Relaxed structures from a DFT study of a vacancy of P next to interstitial H in InP (F-43m)

They can include metastable forms, forms that only their symmetry keeps from distorting, and reference structures, such as a clean host or a free molecule. Many lattices were held, and may come from another functional. Learned potentials proposed many of the starting structures, and made any amorphous part.

A supercell with the defect (1 H, 108 In and 107 P atoms, charge +2), relaxed in r2SCAN:
216
Lattice="0 0 17.7201 0 17.7203 0 -17.7203 0 0" pbc="T T T"
In -11.825 5.897 -0.001
In -0.008 11.761 0.006
In -5.961 17.715 0.004
In -0.084 17.644 0.07
H -1.172 16.57 1.134
P -4.449 1.505 1.423
P -16.214 13.271 1.425
P -16.279 1.441 1.461
P -10.341 1.481 1.474
P -13.305 4.415 1.474
P -7.398 4.439 1.462
P -1.477 4.444 1.475
P -16.24 7.379 1.475
P -10.341 7.379 1.472
P -4.435 7.38 1.475
P -13.28 10.323 1.463
P -7.387 10.333 1.486
P -1.476 10.302 1.476
P -10.34 13.286 1.476
P -4.428 13.291 1.51
P -13.275 16.243 1.475
P -7.417 16.244 1.475
In -14.735 0.028 2.922
In -17.692 2.986 2.923
In -2.942 11.766 2.942
In -5.954 14.778 2.942
In -8.879 0.013 2.961
In -11.814 2.959 2.951
In -5.936 2.987 2.954
In -14.76 5.907 2.951
In -8.865 5.912 2.958
In -2.957 5.914 2.954
In -17.707 8.84 2.963
In -11.807 8.855 2.958
In -5.905 8.853 2.957
In -14.733 11.783 2.955
In -8.868 11.815 2.956
In -11.807 14.763 2.955
In -3.168 0.249 3.164
In -17.461 14.537 3.18
P -13.288 1.482 4.432
P -7.379 1.477 4.425
P -1.426 1.502 4.445
P -16.237 4.433 4.432
P -10.339 4.431 4.429
P -4.427 4.427 4.426
P -13.288 7.382 4.429
P -7.382 7.383 4.431
P -1.478 7.38 4.432
P -16.242 10.339 4.426
P -10.336 10.337 4.432
P -4.432 10.339 4.431
P -13.292 13.292 4.427
P -7.381 13.288 4.431
P -1.51 13.282 4.437
P -10.34 16.243 4.432
P -4.431 16.21 4.431
P -16.215 16.293 4.448
In -11.81 0.004 5.906
In -5.929 0.006 5.927
In -14.765 2.956 5.909
In -8.861 2.96 5.907
In -2.955 2.985 5.934
In -17.716 5.91 5.906
In -11.813 5.908 5.91
In -5.91 5.906 5.907
In -14.759 8.859 5.909
In -8.861 8.858 5.908
In -2.957 8.852 5.904
In -17.713 11.786 5.932
In -11.813 11.811 5.907
In -5.91 11.81 5.91
In -14.734 14.764 5.937
In -8.868 14.763 5.904
In -2.944 14.777 5.954
In -0.009 17.711 5.958
P -16.24 1.48 7.388
P -10.336 1.479 7.382
P -4.427 1.476 7.378
P -13.29 4.429 7.382
P -7.384 4.432 7.381
P -1.464 4.438 7.394
P -16.241 7.383 7.382
P -10.336 7.383 7.383
P -4.433 7.383 7.38
P -13.286 10.336 7.382
P -7.383 10.337 7.382
P -1.488 10.329 7.39
P -16.243 13.291 7.38
P -10.336 13.286 7.381
P -4.432 13.288 7.382
P -7.388 16.233 7.387
P -1.477 16.242 7.417
P -13.28 16.256 7.395
In -14.764 0.005 8.872
In -8.865 0.004 8.864
In -2.963 0.013 8.879
In -17.715 2.956 8.872
In -11.814 2.958 8.863
In -5.909 2.96 8.858
In -14.763 5.906 8.863
In -8.862 5.907 8.861
In -2.959 5.914 8.862
In -17.715 8.855 8.865
In -11.812 8.856 8.862
In -5.91 8.858 8.86
In -14.759 11.81 8.86
In -8.862 11.809 8.86
In -2.957 11.815 8.867
In -17.707 14.756 8.879
In -11.806 14.761 8.862
In -5.906 14.763 8.867
P -13.289 1.48 10.34
P -7.384 1.481 10.333
P -1.476 1.481 10.34
P -16.24 4.431 10.34
P -10.338 4.432 10.336
P -4.43 4.432 10.335
P -13.288 7.382 10.336
P -7.384 7.383 10.336
P -1.473 7.379 10.34
P -16.239 10.336 10.335
P -10.337 10.336 10.336
P -4.433 10.338 10.335
P -13.288 13.29 10.336
P -7.382 13.287 10.335
P -1.477 13.286 10.34
P -16.239 16.244 10.34
P -10.34 16.246 10.34
P -4.434 16.243 10.339
In -17.713 0.007 11.807
In -11.824 -0.001 11.821
In -5.911 0.004 11.807
In -14.765 2.955 11.815
In -8.865 2.958 11.812
In -2.953 2.961 11.812
In -11.815 5.905 11.812
In -5.91 5.908 11.812
In 0 5.897 11.821
In -14.762 8.856 11.813
In -8.863 8.857 11.811
In -2.959 8.857 11.806
In -17.716 11.811 11.808
In -11.812 11.811 11.812
In -5.908 11.812 11.812
In -14.759 14.767 11.812
In -8.864 14.761 11.806
In -2.956 14.764 11.806
P -16.244 1.476 13.29
P -10.343 1.48 13.286
P -4.436 1.484 13.283
P -13.291 4.429 13.29
P -7.385 4.431 13.288
P -1.475 4.418 13.301
P -16.24 7.378 13.287
P -10.338 7.382 13.285
P -4.43 7.384 13.288
P -13.29 10.337 13.289
P -7.383 10.337 13.285
P -1.464 10.325 13.281
P -16.237 13.286 13.284
P -10.337 13.29 13.288
P -4.427 13.293 13.292
P -13.305 16.246 13.304
P -1.477 16.245 13.275
P -7.396 16.256 13.28
In -2.926 0.032 14.732
In -2.955 11.786 14.735
In -17.691 14.796 14.731
In -5.935 14.766 14.734
In -14.782 0.008 14.78
In -8.875 0.006 14.762
In -17.711 2.943 14.775
In -11.817 2.954 14.764
In -5.911 2.957 14.762
In -14.766 5.904 14.765
In -8.865 5.907 14.76
In -2.953 5.908 14.759
In -17.715 8.846 14.763
In -11.813 8.856 14.761
In -5.909 8.861 14.759
In -14.764 11.811 14.764
In -8.859 11.811 14.759
In -11.813 14.768 14.759
P -13.293 1.476 16.244
P -7.392 1.483 16.236
P -16.244 4.428 16.244
P -10.343 4.433 16.238
P -4.435 4.436 16.236
P -13.288 7.379 16.238
P -7.385 7.386 16.237
P -1.476 7.379 16.239
P -16.24 10.33 16.238
P -10.336 10.337 16.239
P -4.426 10.342 16.243
P -13.287 13.287 16.237
P -7.379 13.293 16.243
P -1.425 13.275 16.216
P -10.341 16.245 16.238
P -4.447 16.297 16.214
P -1.464 1.451 16.269
P -16.276 16.256 16.273
In -3.163 14.559 17.472
In -11.81 0.007 17.712
In -14.783 2.937 17.713
In -8.876 2.957 17.712
In -2.926 2.987 17.688
In -17.714 5.91 17.712
In -5.912 5.912 17.713
In -14.764 8.846 17.713
In -2.963 8.841 17.706
In -8.865 8.856 17.715
In -11.81 11.812 17.714
In -5.927 11.793 17.714
In -14.735 14.796 17.69
In -8.88 14.757 17.706
